Relaxed structures from a DFT study of interstitial H at the perfect basal screw dislocation in AlN (P63mc)

They can include metastable forms and reference structures, such as a clean host or a free molecule. Learned potentials proposed many of the starting structures, and made any amorphous part.

The defect in the perfect supercell (Al288HN288, charge +1), relaxed in r2SCAN:
577
Lattice="16.144 -14.9349 0 16.144 14.9349 0 0 0 12.4276" pbc="T T T"
N 14.354 -10.563 -0.001
N 19.73 -10.557 0.004
Al 12.558 -9.972 -0.001
Al 17.935 -9.959 0
N 12.56 -8.073 -0.001
N 17.938 -8.067 0
N 23.316 -8.071 0
Al 8.975 -7.488 -0.001
Al 14.352 -7.479 0
Al 19.731 -7.473 0.001
N 8.975 -5.587 0
N 14.354 -5.581 0
N 19.732 -5.578 0
N 25.11 -5.583 -0.001
Al 7.184 -5.006 0
Al 12.56 -4.994 0
Al 17.938 -4.987 0
Al 23.317 -4.99 0
N 7.179 -3.101 0.001
N 12.559 -3.095 0.001
N 17.938 -3.09 0
N 23.318 -3.091 -0.001
Al 8.979 -2.513 0.001
Al 14.353 -2.503 0
Al 19.732 -2.5 0
N 8.973 -0.611 0.002
N 14.351 -0.604 0
N 19.732 -0.6 -0.001
Al 7.195 -0.016 0.005
Al 12.559 -0.016 0.001
Al 17.938 -0.012 0
Al 23.319 -0.014 -0.001
N 7.174 1.879 0.006
N 12.554 1.883 0.001
N 17.937 1.889 -0.001
N 23.32 1.887 -0.001
Al 3.583 2.495 0.009
Al 8.973 2.474 0.002
Al 14.349 2.473 0
Al 19.731 2.476 -0.001
N 8.964 4.371 0.002
N 14.346 4.373 0
Al 7.175 4.969 0
Al 12.553 4.961 0
Al 23.323 4.959 -0.001
N 12.552 6.861 -0.001
N 23.324 6.86 -0.001
Al 8.967 7.454 0
N 3.537 -0.656 0.088
H 3.036 -0.954 0.941
N 4.492 -3.11 1.549
N 0.913 -0.609 1.532
N 15.245 11.838 1.548
Al 17.031 12.409 1.548
N 15.252 -13.057 1.55
Al 17.033 -12.443 1.561
N 11.664 -10.563 1.552
N 17.042 -10.555 1.554
Al 15.245 -9.965 1.553
Al 20.629 -9.96 1.558
N 9.871 -8.074 1.553
N 15.249 -8.07 1.553
N 20.627 -8.067 1.555
Al 11.664 -7.485 1.553
Al 17.041 -7.475 1.554
Al 22.422 -7.477 1.555
N 6.286 -5.589 1.554
N 11.664 -5.585 1.554
N 17.043 -5.579 1.554
N 22.421 -5.58 1.554
Al 9.873 -4.999 1.554
Al 15.249 -4.99 1.554
Al 20.628 -4.988 1.554
Al 26.006 -4.994 1.553
N 9.869 -3.098 1.555
N 15.248 -3.091 1.554
N 20.628 -3.09 1.553
N 26.008 -3.094 1.552
Al 6.292 -2.521 1.556
Al 11.665 -2.507 1.555
Al 17.042 -2.5 1.554
Al 22.421 -2.501 1.553
Al 27.8 -2.507 1.551
N 6.307 -0.613 1.563
N 11.662 -0.607 1.555
N 17.041 -0.601 1.553
N 22.422 -0.602 1.552
N 27.804 -0.607 1.551
Al 9.874 -0.018 1.557
Al 15.248 -0.014 1.554
Al 20.628 -0.012 1.553
Al 26.009 -0.016 1.552
Al 31.38 -0.02 1.553
Al 4.591 0.052 1.64
N 4.493 1.903 1.559
N 9.863 1.881 1.556
N 15.245 1.886 1.554
N 20.629 1.889 1.552
N 26.012 1.883 1.552
Al 6.298 2.496 1.559
Al 11.66 2.473 1.555
Al 17.04 2.475 1.553
Al 22.423 2.474 1.552
Al 27.804 2.472 1.552
N 6.279 4.382 1.557
N 11.655 4.372 1.554
N 17.039 4.377 1.552
N 22.423 4.376 1.552
Al 9.864 4.963 1.555
Al 15.243 4.96 1.553
Al 20.629 4.962 1.552
Al 26.013 4.96 1.552
N 9.861 6.862 1.554
N 15.243 6.862 1.552
N 20.63 6.868 1.551
Al 17.036 7.444 1.554
Al 22.429 7.442 1.553
Al 11.655 7.45 1.553
N 17.036 9.349 1.552
N 11.656 9.35 1.552
Al 15.239 9.932 1.551
Al 20.639 9.913 1.561
N 17.941 -13.05 3.102
Al 14.349 -12.462 3.106
N 14.354 -10.564 3.105
N 19.732 -10.556 3.11
Al 12.559 -9.973 3.106
Al 17.937 -9.961 3.109
N 12.561 -8.074 3.106
N 17.939 -8.068 3.107
N 23.316 -8.07 3.109
Al 8.974 -7.488 3.107
Al 14.353 -7.48 3.107
Al 19.732 -7.475 3.109
N 8.974 -5.586 3.108
N 14.354 -5.582 3.107
N 19.732 -5.579 3.108
N 25.11 -5.583 3.106
Al 7.183 -5.003 3.109
Al 12.561 -4.994 3.108
Al 17.939 -4.988 3.108
Al 23.317 -4.99 3.107
N 7.179 -3.099 3.109
N 12.559 -3.095 3.108
N 17.938 -3.09 3.107
N 23.318 -3.092 3.106
N 28.699 -3.096 3.104
Al 3.594 -2.526 3.111
Al 8.978 -2.512 3.11
Al 14.353 -2.503 3.108
Al 19.732 -2.5 3.107
Al 25.111 -2.504 3.106
N 3.595 -0.609 3.087
N 8.98 -0.611 3.113
N 14.351 -0.604 3.108
N 19.731 -0.601 3.106
N 25.113 -0.604 3.105
N 30.497 -0.61 3.103
Al 1.79 -0.007 3.109
Al 7.202 -0.017 3.127
Al 12.559 -0.016 3.109
Al 17.938 -0.012 3.107
Al 23.319 -0.014 3.106
Al 28.698 -0.018 3.104
N 7.175 1.881 3.112
N 12.554 1.883 3.109
N 17.937 1.888 3.106
N 23.32 1.886 3.105
N 28.704 1.881 3.104
Al 3.585 2.49 3.121
Al 8.974 2.475 3.112
Al 14.349 2.473 3.108
Al 19.731 2.475 3.106
Al 25.114 2.473 3.105
N 8.966 4.372 3.109
N 14.347 4.373 3.107
N 19.731 4.377 3.105
N 25.116 4.373 3.106
Al 7.176 4.97 3.113
Al 12.553 4.961 3.108
Al 17.936 4.96 3.106
Al 23.322 4.96 3.107
N 12.552 6.861 3.107
N 17.936 6.863 3.105
N 23.323 6.861 3.107
Al 14.345 7.448 3.106
Al 19.731 7.444 3.108
Al 8.967 7.454 3.108
N 14.346 9.35 3.105
N 19.731 9.348 3.107
Al 12.551 9.937 3.106
Al 17.936 9.931 3.105
N 17.941 11.84 3.098
Al 14.345 12.423 3.105
N 15.25 -13.055 4.657
Al 17.039 -12.458 4.661
N 11.664 -10.564 4.659
N 17.044 -10.563 4.66
Al 15.248 -9.97 4.66
Al 20.629 -9.966 4.666
N 9.87 -8.074 4.66
N 15.25 -8.072 4.66
N 20.627 -8.071 4.662
Al 11.664 -7.485 4.66
Al 17.042 -7.478 4.662
Al 22.421 -7.478 4.663
N 6.281 -5.586 4.66
N 11.664 -5.585 4.661
N 17.043 -5.58 4.661
N 22.421 -5.581 4.661
Al 9.872 -4.999 4.662
Al 15.249 -4.991 4.661
Al 20.628 -4.989 4.661
Al 26.006 -4.994 4.66
N 4.488 -3.098 4.658
N 9.869 -3.098 4.663
N 15.248 -3.092 4.661
N 20.628 -3.09 4.66
N 26.008 -3.095 4.659
Al 6.285 -2.513 4.663
Al 11.664 -2.507 4.662
Al 17.042 -2.501 4.661
Al 22.421 -2.502 4.66
Al 27.8 -2.507 4.658
N 0.901 -0.61 4.65
N 6.278 -0.61 4.663
N 11.662 -0.607 4.664
N 17.041 -0.602 4.66
N 22.422 -0.602 4.659
N 27.804 -0.607 4.657
Al 4.487 -0.022 4.674
Al 9.873 -0.019 4.668
Al 15.247 -0.014 4.661
Al 20.628 -0.013 4.66
Al 26.009 -0.016 4.658
Al 31.389 -0.018 4.657
N 4.482 1.876 4.662
N 9.863 1.881 4.665
N 15.245 1.886 4.661
N 20.629 1.888 4.659
N 26.012 1.883 4.658
Al 6.279 2.474 4.667
Al 11.659 2.472 4.663
Al 17.039 2.474 4.66
Al 22.423 2.474 4.659
Al 27.804 2.472 4.658
N 6.276 4.37 4.663
N 11.655 4.372 4.661
N 17.038 4.375 4.659
N 22.424 4.374 4.659
Al 9.863 4.962 4.663
Al 15.244 4.961 4.66
Al 20.63 4.96 4.659
Al 26.013 4.961 4.659
N 9.861 6.861 4.661
N 15.244 6.862 4.659
N 20.63 6.862 4.659
Al 11.655 7.45 4.66
Al 17.037 7.447 4.659
Al 22.426 7.446 4.66
N 11.656 9.35 4.659
N 17.039 9.35 4.656
Al 15.243 9.935 4.658
Al 20.632 9.93 4.661
N 15.248 11.837 4.655
Al 17.038 12.422 4.656
N 17.938 -13.056 6.212
Al 14.349 -12.462 6.211
N 14.354 -10.564 6.212
N 19.732 -10.567 6.218
Al 12.559 -9.973 6.212
Al 17.939 -9.969 6.214
N 12.561 -8.074 6.213
N 17.939 -8.072 6.214
N 23.315 -8.075 6.216
Al 8.973 -7.487 6.213
Al 14.353 -7.482 6.213
Al 19.731 -7.478 6.216
N 8.972 -5.586 6.214
N 14.354 -5.583 6.214
N 19.732 -5.581 6.215
N 25.109 -5.584 6.213
Al 7.181 -5.001 6.213
Al 12.561 -4.995 6.214
Al 17.939 -4.989 6.214
Al 23.317 -4.991 6.214
N 7.177 -3.098 6.215
N 12.559 -3.095 6.215
N 17.938 -3.091 6.214
N 23.317 -3.092 6.213
N 28.699 -3.097 6.211
Al 3.586 -2.516 6.211
Al 8.974 -2.51 6.216
Al 14.353 -2.503 6.215
Al 19.732 -2.5 6.214
Al 25.11 -2.504 6.212
N 3.584 -0.613 6.219
N 8.966 -0.609 6.219
N 14.35 -0.604 6.215
N 19.732 -0.601 6.213
N 25.112 -0.605 6.211
N 30.494 -0.61 6.207
Al 1.79 -0.019 6.209
Al 7.176 -0.021 6.223
Al 12.558 -0.016 6.217
Al 17.938 -0.013 6.214
Al 23.318 -0.014 6.212
Al 28.698 -0.018 6.21
N 7.17 1.877 6.221
N 12.553 1.883 6.217
N 17.937 1.887 6.213
N 23.32 1.885 6.212
N 28.703 1.881 6.211
Al 3.586 2.471 6.22
Al 8.967 2.471 6.218
Al 14.348 2.473 6.215
Al 19.731 2.474 6.213
Al 25.114 2.473 6.212
N 8.964 4.369 6.216
N 14.346 4.373 6.213
N 19.731 4.375 6.212
N 25.116 4.373 6.212
Al 7.173 4.962 6.218
Al 12.553 4.96 6.215
Al 17.936 4.96 6.212
Al 23.322 4.96 6.212
N 12.552 6.861 6.214
N 17.937 6.862 6.211
N 23.323 6.861 6.212
Al 14.345 7.448 6.212
Al 19.731 7.445 6.211
Al 8.965 7.452 6.215
N 14.346 9.349 6.21
N 19.731 9.349 6.21
Al 12.551 9.937 6.212
Al 17.935 9.932 6.21
N 17.937 11.836 6.208
Al 14.346 12.424 6.209
N 15.248 -13.055 7.764
Al 17.037 -12.46 7.762
N 11.663 -10.563 7.765
N 17.043 -10.564 7.768
Al 15.248 -9.97 7.766
Al 20.628 -9.972 7.771
N 9.87 -8.074 7.766
N 15.25 -8.072 7.767
N 20.626 -8.075 7.77
Al 11.664 -7.485 7.766
Al 17.042 -7.478 7.767
Al 22.42 -7.481 7.769
N 6.28 -5.586 7.766
N 11.664 -5.585 7.767
N 17.043 -5.581 7.767
N 22.42 -5.583 7.768
Al 9.872 -4.998 7.766
Al 15.25 -4.991 7.767
Al 20.628 -4.989 7.768
Al 26.005 -4.995 7.766
N 4.485 -3.1 7.763
N 9.868 -3.097 7.769
N 15.249 -3.092 7.768
N 20.628 -3.09 7.767
N 26.007 -3.095 7.766
Al 6.281 -2.515 7.767
Al 11.664 -2.507 7.768
Al 17.042 -2.501 7.767
Al 22.421 -2.501 7.766
Al 27.799 -2.508 7.763
N 0.895 -0.613 7.759
N 6.271 -0.613 7.777
N 11.657 -0.606 7.77
N 17.041 -0.602 7.767
N 22.422 -0.602 7.766
N 27.801 -0.608 7.762
Al 4.482 -0.024 7.773
Al 9.865 -0.019 7.772
Al 15.248 -0.014 7.768
Al 20.628 -0.012 7.767
Al 26.007 -0.016 7.764
Al 31.385 -0.019 7.759
N 4.479 1.873 7.779
N 9.859 1.88 7.773
N 15.245 1.886 7.768
N 20.629 1.888 7.766
N 26.011 1.883 7.765
Al 6.275 2.47 7.774
Al 11.656 2.471 7.77
Al 17.039 2.474 7.766
Al 22.423 2.473 7.766
Al 27.803 2.472 7.764
N 6.274 4.366 7.772
N 11.654 4.371 7.768
N 17.038 4.374 7.766
N 22.424 4.374 7.765
Al 9.861 4.96 7.77
Al 15.244 4.96 7.766
Al 20.63 4.959 7.765
Al 26.013 4.961 7.765
N 9.86 6.86 7.768
N 15.243 6.861 7.765
N 20.631 6.861 7.764
Al 11.654 7.449 7.767
Al 17.037 7.446 7.763
Al 22.425 7.446 7.765
N 11.655 9.349 7.765
N 17.037 9.348 7.762
Al 15.242 9.934 7.763
Al 20.631 9.93 7.761
N 15.245 11.836 7.763
Al 17.035 12.42 7.759
N 17.934 -13.056 9.32
Al 14.346 -12.46 9.314
N 14.353 -10.563 9.319
N 19.732 -10.57 9.329
Al 12.557 -9.972 9.319
Al 17.939 -9.965 9.318
N 12.56 -8.073 9.32
N 17.94 -8.07 9.32
N 23.314 -8.076 9.323
Al 8.975 -7.488 9.319
Al 14.352 -7.48 9.319
Al 19.732 -7.476 9.321
N 8.974 -5.586 9.32
N 14.354 -5.582 9.32
N 19.732 -5.58 9.321
N 25.109 -5.584 9.32
Al 7.184 -5.004 9.317
Al 12.56 -4.994 9.32
Al 17.939 -4.988 9.32
Al 23.317 -4.991 9.32
N 7.179 -3.099 9.32
N 12.559 -3.095 9.321
N 17.938 -3.09 9.321
N 23.317 -3.092 9.32
N 28.696 -3.098 9.318
Al 3.582 -2.526 9.307
Al 8.976 -2.511 9.321
Al 14.353 -2.503 9.321
Al 19.732 -2.5 9.32
Al 25.11 -2.504 9.319
N 3.577 -0.62 9.347
N 8.961 -0.61 9.328
N 14.35 -0.604 9.321
N 19.732 -0.6 9.32
N 25.113 -0.604 9.319
N 30.486 -0.611 9.309
Al 1.78 -0.016 9.304
Al 7.173 -0.023 9.327
Al 12.558 -0.016 9.322
Al 17.938 -0.012 9.321
Al 23.319 -0.014 9.319
Al 28.691 -0.018 9.314
N 7.164 1.874 9.332
N 12.553 1.883 9.322
N 17.937 1.888 9.32
N 23.32 1.886 9.32
N 28.701 1.881 9.318
Al 3.58 2.471 9.326
Al 8.965 2.47 9.326
Al 14.348 2.473 9.321
Al 19.731 2.475 9.32
Al 25.114 2.473 9.319
N 8.962 4.368 9.324
N 14.346 4.373 9.32
N 19.731 4.377 9.319
N 25.116 4.373 9.319
Al 7.171 4.962 9.324
Al 12.552 4.96 9.321
Al 17.936 4.959 9.319
Al 23.322 4.959 9.318
N 12.551 6.86 9.32
N 17.936 6.861 9.317
N 23.324 6.86 9.318
Al 14.345 7.447 9.318
Al 19.73 7.44 9.314
Al 8.965 7.452 9.321
N 14.345 9.349 9.317
N 19.729 9.344 9.312
Al 12.55 9.937 9.318
Al 17.933 9.928 9.314
N 17.936 11.833 9.316
Al 14.342 12.422 9.313
N 4.499 -3.118 10.848
N 0.876 -0.613 10.85
N 15.247 -13.053 10.87
Al 17.028 -12.438 10.857
N 11.663 -10.563 10.873
N 17.04 -10.552 10.872
Al 15.243 -9.964 10.872
Al 20.627 -9.961 10.877
N 9.87 -8.074 10.873
N 15.249 -8.069 10.874
N 20.627 -8.069 10.876
Al 11.664 -7.484 10.873
Al 17.041 -7.476 10.873
Al 22.421 -7.477 10.875
N 6.287 -5.591 10.872
N 11.664 -5.585 10.874
N 17.043 -5.58 10.874
N 22.421 -5.58 10.874
Al 9.872 -4.999 10.873
Al 15.249 -4.99 10.874
Al 20.628 -4.987 10.874
Al 26.006 -4.994 10.873
N 9.869 -3.098 10.875
N 15.249 -3.092 10.874
N 20.628 -3.089 10.874
N 26.007 -3.094 10.873
Al 6.294 -2.525 10.873
Al 11.664 -2.507 10.875
Al 17.042 -2.5 10.874
Al 22.421 -2.501 10.873
Al 27.799 -2.507 10.871
N 6.258 -0.619 10.898
N 11.66 -0.607 10.875
N 17.041 -0.601 10.874
N 22.422 -0.601 10.873
N 27.803 -0.607 10.871
Al 4.495 -0.021 10.854
Al 9.871 -0.019 10.876
Al 15.248 -0.014 10.874
Al 20.628 -0.012 10.874
Al 26.008 -0.016 10.872
Al 31.362 -0.017 10.856
N 4.469 1.852 10.9
N 9.863 1.88 10.877
N 15.245 1.886 10.874
N 20.629 1.889 10.873
N 26.012 1.884 10.873
Al 6.277 2.471 10.884
Al 11.659 2.472 10.875
Al 17.04 2.475 10.874
Al 22.423 2.474 10.873
Al 27.803 2.473 10.872
N 6.269 4.365 10.879
N 11.655 4.371 10.875
N 17.039 4.376 10.873
N 22.423 4.376 10.873
Al 9.863 4.962 10.875
Al 15.243 4.96 10.873
Al 20.629 4.962 10.873
Al 26.013 4.96 10.873
N 9.861 6.861 10.874
N 15.242 6.861 10.872
N 20.63 6.867 10.872
Al 11.655 7.45 10.873
Al 17.035 7.442 10.869
Al 22.43 7.441 10.872
N 11.655 9.35 10.872
N 17.035 9.346 10.867
Al 15.238 9.932 10.869
Al 20.64 9.903 10.854
N 15.243 11.836 10.869
Al 17.031 12.414 10.862
N 17.93 -13.031 12.419
Al 14.347 -12.46 12.425
N 28.698 -3.096 12.425
Al 3.606 -2.678 12.395
Al 25.111 -2.504 12.426
N 25.113 -0.604 12.426
N 30.496 -0.608 12.422
Al 28.695 -0.017 12.425
Al 1.665 0.054 12.375
N 28.703 1.882 12.425
Al 25.114 2.473 12.426
N 19.731 4.378 12.426
N 25.116 4.373 12.426
Al 17.936 4.962 12.426
N 17.937 6.868 12.425
Al 14.345 7.447 12.426
Al 19.732 7.447 12.425
N 14.346 9.349 12.425
N 19.733 9.363 12.422
Al 12.55 9.937 12.425
Al 17.923 9.913 12.422
N 17.937 11.825 12.418
Al 14.343 12.424 12.422
